Relaxed structures from a DFT study of an O vacancy near the interface of SiO2 on Si(110)

They can include metastable forms and reference structures, such as a clean host or a free molecule. Learned potentials proposed many of the starting structures, and made any amorphous part.

A periodic cell (H6O72Si152), relaxed in HSE06:
230
Lattice="10.8886 0 0 0 11.5491 0 -0.1241 0.8352 31.0585" pbc="T T T"
Si 1.54 4.091 0.549
Si 1.52 0.314 0.637
Si 7.973 6.092 0.629
Si 7.935 2.172 0.668
Si 2.879 6.048 0.692
Si 1.453 7.901 0.692
Si 2.74 9.868 0.741
Si 2.92 2.199 0.799
Si 8.07 9.94 0.81
Si 6.633 0.223 0.868
Si 6.683 4.147 0.867
Si 6.697 8.041 0.862
Si 0.036 4.126 2.443
Si 0.018 0.305 2.506
Si 9.512 2.21 2.465
Si 9.524 6.049 2.453
Si 0 7.965 2.562
Si 9.548 9.916 2.623
Si 4.077 6.05 2.715
Si 4.004 9.89 2.725
Si 5.352 0.258 2.796
Si 4.067 2.218 2.814
Si 5.412 4.134 2.802
Si 5.393 8.001 2.784
Si 1.297 0.293 4.52
Si 8.19 2.208 4.476
Si 1.289 4.141 4.485
Si 8.194 6.054 4.463
Si 1.299 7.976 4.544
Si 6.826 0.282 4.6
Si 2.637 2.22 4.631
Si 6.842 4.135 4.616
Si 2.656 6.057 4.57
Si 6.834 7.981 4.61
Si 2.637 9.908 4.601
Si 8.187 9.91 4.562
Si 9.5 2.212 6.443
Si 10.849 4.142 6.436
Si 9.497 6.066 6.435
Si 5.423 0.292 6.494
Si 10.855 0.29 6.467
Si 4.056 2.219 6.505
Si 5.431 4.139 6.499
Si 4.057 6.059 6.472
Si 5.424 7.986 6.499
Si 10.855 7.984 6.482
Si 4.055 9.914 6.488
Si 9.507 9.912 6.499
Si 1.338 0.292 8.391
Si 6.769 0.294 8.418
Si 2.696 2.219 8.416
Si 8.131 2.218 8.376
Si 1.333 4.143 8.365
Si 6.772 4.143 8.418
Si 2.701 6.065 8.398
Si 8.126 6.072 8.363
Si 1.343 7.99 8.398
Si 6.763 7.993 8.429
Si 2.702 9.917 8.418
Si 8.126 9.916 8.407
Si -0.035 0.294 10.314
Si 5.41 0.296 10.338
Si 4.047 2.22 10.338
Si 9.493 2.22 10.303
Si 5.408 4.146 10.332
Si -0.04 4.151 10.285
Si 4.051 6.072 10.328
Si 9.491 6.078 10.281
Si -0.026 7.997 10.321
Si 9.499 9.916 10.317
Si 5.409 7.999 10.358
Si 4.048 9.922 10.354
Si 2.661 2.223 12.236
Si 8.132 2.221 12.237
Si 1.313 4.158 12.213
Si 6.777 4.151 12.238
Si 2.679 6.08 12.24
Si 8.131 6.082 12.206
Si 8.151 9.918 12.246
Si 6.783 11.835 12.247
Si 1.323 8.005 12.261
Si 6.77 8.012 12.285
Si 2.683 9.932 12.28
Si 1.31 11.843 12.253
Si 4.049 2.207 14.124
Si 5.38 4.144 14.13
Si -0.042 4.15 14.137
Si 4.061 6.099 14.146
Si 9.488 6.09 14.12
Si 9.498 2.223 14.159
Si -0.022 7.996 14.201
Si 5.389 8.032 14.213
Si 4.012 9.946 14.236
Si 9.493 9.915 14.182
Si -0.042 11.85 14.189
Si 5.408 11.856 14.156
Si 1.449 4.12 15.959
Si 6.758 4.139 16.013
Si 8.043 6.098 15.969
Si 2.756 2.182 16.068
Si 8.182 2.267 16.103
Si 2.731 6.061 16.072
Si 8.057 9.949 16.05
Si 6.766 11.901 16.072
Si 1.307 7.974 16.164
Si 6.679 8.031 16.188
Si 2.626 9.938 16.182
Si 1.273 11.899 16.151
Si 0.14 4.231 17.836
Si 9.485 5.989 17.772
Si 4.113 2.187 18.003
Si 5.527 4.052 18.007
Si 4.079 5.939 18.012
Si 10.656 8.014 17.978
Si 9.394 10.023 17.951
Si 5.428 11.791 18.004
Si 9.493 2.469 18.093
Si 10.765 11.933 18.099
Si 5.253 7.946 18.151
Si 3.946 9.982 18.158
O 8.598 5.491 19.085
H 3.216 2.226 19.195
O 6.584 3.846 19.274
O 0.977 4.382 19.262
O 8.5 10.077 19.338
O 6.404 11.7 19.329
O 3.144 5.88 19.36
O 0.811 11.678 19.428
Si 8.194 3.96 19.511
O 3.065 10.313 19.524
O 6.069 7.691 19.574
Si 1.887 5.339 20.203
Si 7.407 10.832 20.247
Si 0.248 7.939 20.257
Si 1.712 10.688 20.346
O 1.05 6.608 20.738
O 0.987 9.301 20.719
H 9.817 7.924 20.909
O 8.595 3.854 21.071
Si 6.088 8.175 21.107
O 6.647 9.693 21.102
O 8.079 11.879 21.279
O 2.395 4.507 21.479
O 4.611 8.216 21.78
O 1.913 11.431 21.752
O 6.945 7.169 22.056
O 4.873 3.91 22.259
O 2.997 2.086 22.352
Si 3.283 3.663 22.5
Si 8.776 4.5 22.539
O 9.159 6.082 22.604
Si 7.666 0.793 22.774
O 6.514 1.917 22.751
Si 2.026 0.949 22.951
Si 8.107 7.171 23.199
Si 6.039 3.37 23.253
O 9.962 3.71 23.28
O 7.339 4.326 23.281
O 0.642 1.626 23.44
Si 4.45 8.32 23.388
O 8.432 8.762 23.409
O 7.056 11.084 23.543
O 8.957 1.305 23.561
O 3.238 9.29 23.774
Si 10.169 2.268 23.984
O 2.936 4.029 24.046
O 4.091 6.854 23.989
O 5.845 8.859 24.02
Si 7.263 9.629 24.164
O 2.661 11.771 24.253
H 0.42 9.15 24.6
O 0.809 10.023 24.635
O 5.378 3.321 24.742
O 7.89 6.712 24.758
Si 2.402 10.256 24.765
Si 3.93 3.79 25.31
Si 3.605 6.681 25.527
O 10.102 2.482 25.593
O 2.003 6.932 25.648
O 7.636 9.849 25.721
O 10.293 7.11 25.921
O 4.018 5.218 26.073
Si 8.82 6.418 26.055
O 9.08 4.83 26.154
H 6.729 12.197 26.192
O 3.338 2.661 26.29
O 2.901 10.023 26.292
O 4.37 7.824 26.359
Si 0.808 7.009 26.729
Si 6.823 10.841 26.731
Si 9.477 3.394 26.773
O 5.361 10.233 26.945
Si 4.105 9.259 27.056
O 8.105 7.003 27.382
O 8.15 2.769 27.466
O 1.43 1.286 27.583
Si 2.703 2.268 27.712
O 0.883 5.74 27.693
O 1.012 8.283 27.686
O 10.517 3.547 28.005
O 7.538 10.871 28.177
O 9.919 12.015 28.365
O 2.219 3.622 28.461
O 9.714 9.421 28.533
O 3.786 1.486 28.626
Si 0.83 4.432 28.609
O 3.887 8.887 28.618
O 7.404 4.945 28.731
Si 7.474 3.351 28.818
Si 7.422 6.542 28.77
Si 0.597 12.104 28.757
O 5.952 2.85 28.907
O 5.911 7.122 28.866
Si 0.388 9.168 28.865
O 1.155 10.593 28.922
Si 8.962 10.809 28.884
Si 4.772 7.984 29.634
Si 4.819 2.059 29.723
O 8.322 2.925 30.142
O 8.293 6.991 30.075
O 0.729 1.309 30.185
O 0.605 4.827 30.16
O 0.513 8.505 30.329
O 3.768 7.004 30.442
O 8.822 10.905 30.484
O 5.531 0.899 30.588
O 5.53 8.984 30.646
O 4 3.028 30.723
H 3.561 10.703 30.661
H 5.594 5.023 30.8

A periodic cell (H12O145Si304, charge +2), relaxed in HSE06:
461
Lattice="10.8886 11.5491 0 -10.8886 11.5491 0 -0.1241 0.8352 31.0585" pbc="T T T"
Si 1.538 4.089 0.54
Si -9.377 11.86 0.632
Si -2.955 13.712 0.649
Si 1.523 15.637 0.555
Si -2.922 17.631 0.631
Si -2.93 6.081 0.662
Si 2.869 6.055 0.67
Si 1.434 7.897 0.698
Si -8.152 9.867 0.74
Si 2.726 9.861 0.739
Si 1.507 11.857 0.65
Si 7.927 13.714 0.662
Si 2.877 17.584 0.702
Si 1.462 19.441 0.702
Si -2.828 9.925 0.828
Si 8.056 9.928 0.805
Si -7.971 13.744 0.787
Si 2.906 13.744 0.801
Si -4.204 8.032 0.884
Si 6.69 8.031 0.86
Si -4.257 11.765 0.859
Si 6.626 11.766 0.866
Si -4.208 15.685 0.863
Si 6.672 15.684 0.881
Si 0.035 4.124 2.441
Si 0.016 0.304 2.506
Si -1.378 2.208 2.455
Si -1.37 6.042 2.469
Si 0.009 11.85 2.518
Si -1.383 13.755 2.458
Si 0.027 15.671 2.452
Si -1.369 17.594 2.455
Si -0.012 7.962 2.571
Si -1.349 9.912 2.637
Si -0.004 19.511 2.562
Si -1.341 21.463 2.611
Si 4.073 6.04 2.694
Si -6.889 9.887 2.726
Si 3.997 9.882 2.719
Si 4.073 17.586 2.724
Si -5.51 7.993 2.8
Si 5.383 7.992 2.778
Si -5.538 11.802 2.789
Si 5.342 11.801 2.792
Si -6.825 13.759 2.807
Si 4.054 13.759 2.818
Si -5.481 15.675 2.798
Si 5.402 15.67 2.813
Si 1.289 4.135 4.48
Si -2.702 6.048 4.474
Si 1.297 7.969 4.544
Si -9.593 11.84 4.518
Si 1.291 11.837 4.524
Si -2.706 13.755 4.47
Si 8.187 13.753 4.466
Si 1.283 15.684 4.492
Si -2.7 17.601 4.466
Si 1.295 19.521 4.544
Si 2.656 6.051 4.555
Si -4.061 7.975 4.618
Si 6.831 7.979 4.599
Si -8.256 9.905 4.602
Si -2.711 9.905 4.571
Si 2.632 9.902 4.598
Si 8.184 9.909 4.551
Si -4.068 11.828 4.597
Si 6.821 11.828 4.593
Si -8.251 13.765 4.63
Si 2.629 13.763 4.638
Si -4.051 15.681 4.617
Si 6.838 15.676 4.622
Si 2.648 17.6 4.574
Si -1.389 2.208 6.43
Si -0.04 4.138 6.431
Si -1.394 6.059 6.44
Si -1.393 13.758 6.437
Si -0.046 15.688 6.441
Si -1.395 17.613 6.439
Si -0.034 0.289 6.464
Si 4.058 6.057 6.459
Si -5.47 7.98 6.505
Si -0.038 7.977 6.48
Si 5.424 7.984 6.489
Si -6.835 9.91 6.486
Si -1.386 9.905 6.502
Si 4.054 9.911 6.48
Si -5.468 11.839 6.492
Si -0.043 11.834 6.465
Si 5.42 11.838 6.49
Si -6.832 13.767 6.507
Si 4.052 13.764 6.509
Si -5.459 15.687 6.506
Si 5.425 15.683 6.504
Si 4.052 17.603 6.474
Si -0.039 19.531 6.481
Si -1.383 21.461 6.49
Si 1.334 4.142 8.358
Si -2.764 6.064 8.367
Si 2.701 6.063 8.383
Si -4.126 7.985 8.433
Si 1.341 7.986 8.393
Si 6.769 7.995 8.415
Si -8.188 9.915 8.415
Si -2.767 9.909 8.407
Si 2.697 9.913 8.407
Si 8.129 9.919 8.401
Si -9.544 11.843 8.387
Si -4.12 11.839 8.414
Si 1.334 11.838 8.383
Si 6.767 11.842 8.413
Si -8.189 13.771 8.421
Si -2.763 13.766 8.369
Si 2.689 13.765 8.42
Si 8.13 13.763 8.359
Si -4.116 15.693 8.431
Si 1.329 15.69 8.37
Si 6.77 15.687 8.421
Si -2.762 17.62 8.372
Si 2.694 17.612 8.397
Si 1.339 19.54 8.396
Si -0.021 0.299 10.311
Si -1.392 2.217 10.278
Si -0.034 4.146 10.28
Si -1.396 6.07 10.284
Si 4.056 6.074 10.31
Si -0.027 7.989 10.316
Si 5.414 8.001 10.338
Si -6.837 9.917 10.348
Si -1.396 9.906 10.316
Si 4.046 9.92 10.339
Si -5.484 11.845 10.33
Si -0.044 11.837 10.3
Si 5.403 11.844 10.332
Si -6.836 13.775 10.348
Si -1.393 13.77 10.291
Si 4.041 13.768 10.342
Si -0.04 15.7 10.295
Si 5.404 15.69 10.336
Si -1.391 17.63 10.293
Si 4.047 17.615 10.323
Si -0.025 19.552 10.322
Si -1.385 21.477 10.313
Si -5.483 7.99 10.359
Si -5.476 15.7 10.354
Si 1.324 4.154 12.207
Si -2.758 6.069 12.208
Si 2.691 6.073 12.22
Si -2.762 9.91 12.235
Si 8.154 9.941 12.241
Si -9.552 11.849 12.247
Si -4.111 11.836 12.234
Si 1.308 11.842 12.227
Si 6.764 11.846 12.247
Si -2.772 13.774 12.211
Si 2.658 13.771 12.248
Si 8.129 13.766 12.198
Si 1.315 15.706 12.226
Si 6.772 15.693 12.243
Si -2.747 17.638 12.224
Si 2.68 17.626 12.237
Si -4.129 7.988 12.291
Si 1.325 7.996 12.254
Si 6.789 8.021 12.252
Si -8.19 9.93 12.277
Si 2.677 9.925 12.261
Si -8.202 13.78 12.262
Si -4.108 15.713 12.275
Si 1.332 19.558 12.257
Si -1.378 2.214 14.092
Si -0.039 4.139 14.121
Si -1.405 6.074 14.124
Si 4.075 6.096 14.124
Si -0.066 11.841 14.146
Si -1.39 13.781 14.113
Si -1.385 17.658 14.145
Si -5.505 8.001 14.229
Si -0.052 7.998 14.173
Si 5.404 8.025 14.16
Si -6.84 9.939 14.221
Si -1.42 9.908 14.162
Si 4.027 9.936 14.198
Si -10.884 11.866 14.186
Si -5.465 11.86 14.151
Si 5.389 11.867 14.169
Si -6.811 13.773 14.168
Si 4.023 13.78 14.156
Si -5.468 15.702 14.209
Si -0.056 15.708 14.151
Si 5.392 15.686 14.154
Si 4.035 17.615 14.156
Si -0.013 19.573 14.194
Si -1.375 21.491 14.169
Si 1.441 4.114 15.954
Si -2.829 6.069 15.991
Si 2.647 6.093 15.97
Si -2.832 9.915 16.048
Si 8.081 9.948 16.036
Si 1.336 11.872 16.03
Si 8.206 13.784 16.024
Si -2.804 17.661 16.019
Si 1.253 7.99 16.133
Si 6.701 8.037 16.118
Si 2.64 9.903 16.132
Si -9.521 11.913 16.135
Si -4.118 11.865 16.074
Si 6.781 11.892 16.061
Si -8.051 13.787 16.149
Si -2.736 13.793 16.074
Si 2.717 13.775 16.116
Si 1.306 15.675 16.069
Si 6.768 15.665 16.052
Si 2.657 17.62 16.066
Si 1.344 19.583 16.132
Si -4.208 7.995 16.204
Si -8.18 9.962 16.176
Si -4.102 15.732 16.155
Si -1.057 13.778 17.71
Si -1.407 5.932 17.812
Si -1.264 2.355 17.927
Si 0.172 4.208 17.864
Si 3.922 6.062 17.899
Si -1.489 9.917 17.943
Si -1.449 17.721 17.903
Si -1.458 21.557 17.928
Si -0.215 7.941 18.009
Si 5.207 7.992 17.985
Si 0.007 11.72 17.989
Si 5.44 11.817 17.991
Si -5.399 11.859 18.043
Si 4.107 13.757 18.033
Si 5.441 15.685 18.004
Si 3.999 17.549 17.977
Si -0.114 19.615 17.984
Si -0.038 23.414 18.04
Si 3.958 10.018 18.094
Si -6.659 13.854 18.125
Si -0.017 15.832 18.075
Si -5.408 15.891 18.13
Si -5.627 7.962 18.173
Si -6.879 10.034 18.174
O -2.305 5.509 19.134
O 8.568 14.313 19.126
H 3.228 13.757 19.239
O 1.019 4.343 19.289
O 3.041 6.033 19.287
O 8.54 10.095 19.32
O 0.901 11.57 19.344
O 6.36 11.62 19.347
O -4.38 11.737 19.333
H -7.582 13.812 19.295
O 3.054 17.461 19.317
O -2.379 17.854 19.278
O 6.037 7.672 19.415
O -2.315 10.084 19.357
O -10.045 11.634 19.411
O 6.353 15.695 19.381
O 0.925 15.897 19.415
O 3.151 10.243 19.525
O -7.752 10.357 19.542
O -4.571 16.353 19.53
O -4.828 7.652 19.596
Si -2.955 4.14 19.708
Si 1.901 5.352 20.203
Si 7.422 10.802 20.231
Si 0.265 7.909 20.3
Si 1.789 10.626 20.327
Si -3.425 10.824 20.26
Si 1.892 16.901 20.267
Si -3.357 17.091 20.27
Si 0.317 19.523 20.29
Si -9.115 10.705 20.356
O 1.071 9.246 20.732
O 1.006 6.551 20.807
O 1.033 18.154 20.805
O 1.107 20.845 20.758
Si 6.12 8.099 20.942
H -1.008 19.566 20.931
H -1.054 7.955 20.953
Si -4.776 8.162 21.125
O 6.707 9.577 21.058
O -4.223 9.683 21.068
O -2.535 15.954 21.063
O -2.642 4.104 21.264
O -2.754 11.842 21.323
O 8.046 11.838 21.292
O 2.563 4.548 21.428
O 2.506 16.103 21.508
O -3.717 18.382 21.565
O 4.74 7.962 21.746
O 1.968 11.442 21.688
O -8.949 11.479 21.744
O -6.247 8.207 21.809
O -3.89 7.186 22.081
O -7.842 13.656 22.347
O 3.036 13.651 22.32
O -5.913 15.449 22.315
O 4.949 15.453 22.374
Si -7.524 15.226 22.499
Si 3.349 15.218 22.538
Si -2.1 16.032 22.622
Si -2.188 4.549 22.727
O -1.716 6.103 22.805
Si -3.17 12.28 22.824
Si 7.681 12.298 22.801
O -4.198 13.521 22.797
O -1.559 17.576 22.782
Si 2.101 12.482 22.912
O 6.585 13.468 22.857
Si -8.826 12.527 22.957
O -0.969 15.015 23.049
O -0.969 3.633 23.222
Si -2.668 18.646 23.198
O -2.515 20.239 23.168
Si -2.784 7.23 23.285
Si 4.486 8.184 23.341
Si -6.434 8.308 23.416
O -2.463 8.823 23.45
Si -4.785 14.906 23.351
Si 6.071 14.895 23.413
O -3.499 15.909 23.439
O 0.683 1.653 23.455
O 7.01 11.007 23.488
O -3.933 11.081 23.541
O 0.714 13.113 23.458
O -3.539 4.314 23.604
O 9.016 12.718 23.575
O 3.355 9.257 23.657
O -1.849 12.636 23.658
O -7.638 9.294 23.782
O 5.933 8.651 23.903
Si -0.72 2.225 23.98
O 2.985 4.033 24.037
O 4.062 6.762 23.977
Si -0.682 13.691 23.968
O 4.081 18.39 24.005
O -5.042 8.831 24.068
Si 7.266 9.548 24.068
O 2.932 15.552 24.07
Si -3.655 9.652 24.211
O 2.775 11.721 24.171
O -8.188 11.782 24.245
O 0.903 9.982 24.467
H 0.473 9.136 24.594
O 0.823 21.608 24.612
Si 2.487 10.205 24.662
O -2.998 18.322 24.747
O -3.044 6.811 24.847
Si -8.469 10.272 24.768
O -5.495 14.819 24.804
H 0.427 20.751 24.766
O 5.331 14.774 24.852
Si -6.961 15.305 25.335
Si 3.889 15.31 25.365
Si 3.6 6.635 25.537
O -0.773 14.089 25.534
Si 3.589 18.213 25.542
O -0.822 2.489 25.577
O 7.704 9.733 25.604
O 1.983 18.453 25.639
O 2.011 6.926 25.665
O -3.259 9.917 25.748
O -0.591 7.13 25.936
O -0.604 18.682 25.929
O -1.811 4.856 26.142
O 4.017 5.181 26.099
Si -2.071 6.45 26.097
H 6.903 12.114 26.087
O -1.821 16.395 26.097
O 3.998 16.751 26.096
Si -2.07 17.984 26.068
O 2.941 9.953 26.195
O 4.419 7.782 26.307
O -7.998 10.026 26.299
H -4.206 12.232 26.275
O -7.59 14.178 26.282
O 3.247 14.199 26.32
O -6.553 7.813 26.377
Si 6.909 10.756 26.625
Si 0.809 7.013 26.747
Si -1.419 14.961 26.741
Si 0.808 18.556 26.738
Si -1.434 3.411 26.761
O 5.413 10.203 26.753
Si -4.096 10.864 26.781
O -5.547 10.222 26.949
Si 4.162 9.235 26.977
Si -6.805 9.252 27.074
O -2.75 7.016 27.443
O -2.746 14.326 27.421
O -2.806 18.553 27.377
O 8.127 14.336 27.451
O -9.486 12.819 27.589
O 1.378 12.831 27.613
O 0.882 5.74 27.701
O 1.024 8.289 27.697
Si -8.212 13.796 27.719
O 0.859 17.295 27.707
O 1.039 19.835 27.677
Si 2.651 13.806 27.756
O -0.388 3.551 27.987
O -0.396 15.116 27.98
O 7.559 10.743 28.094
O -3.387 10.854 28.228
O -1.01 12.003 28.386
O 9.899 11.973 28.354
O 2.201 3.609 28.455
O 3.962 8.926 28.548
O -1.188 9.407 28.525
O 2.18 15.164 28.506
O -1.153 20.922 28.538
Si 0.814 4.424 28.608
O -7.015 8.887 28.636
O -7.116 13.023 28.622
O 3.75 13.025 28.647
Si 0.798 15.987 28.628
O -3.516 4.947 28.733
O -3.487 16.482 28.699
Si -3.473 6.542 28.804
Si -10.317 12.087 28.764
Si 0.554 12.095 28.788
Si -3.422 14.887 28.791
Si 7.447 14.901 28.81
Si -3.48 18.077 28.773
O -4.979 7.135 28.878
Si 0.372 9.161 28.876
O 1.13 10.59 28.942
Si -1.948 10.783 28.908
Si 8.957 10.752 28.864
O -4.944 14.382 28.876
O 5.927 14.387 28.891
O -4.988 18.653 28.859
Si 0.412 20.698 28.875
O 1.153 22.134 28.937
Si 4.775 8.001 29.609
Si -6.125 7.983 29.651
Si -6.074 13.601 29.712
Si 4.804 13.601 29.727
O -2.603 6.975 30.112
O -2.577 14.463 30.115
O 8.298 14.471 30.13
O -2.604 18.523 30.071
O 0.589 4.811 30.159
O -10.194 12.846 30.189
O 0.686 12.852 30.211
O 0.56 16.379 30.175
O 0.491 8.493 30.336
O 0.539 20.025 30.33
O 3.727 7.052 30.397
O 3.761 18.541 30.449
O -2.059 10.861 30.508
O 8.768 10.873 30.452
O 5.537 8.983 30.632
O -5.357 12.444 30.577
O 5.527 12.441 30.582
O -5.374 8.979 30.67
H -7.329 10.703 30.662
H 3.543 10.694 30.655
O -6.889 14.575 30.71
O 3.995 14.572 30.733
H -5.301 16.574 30.797
H 5.585 16.572 30.811
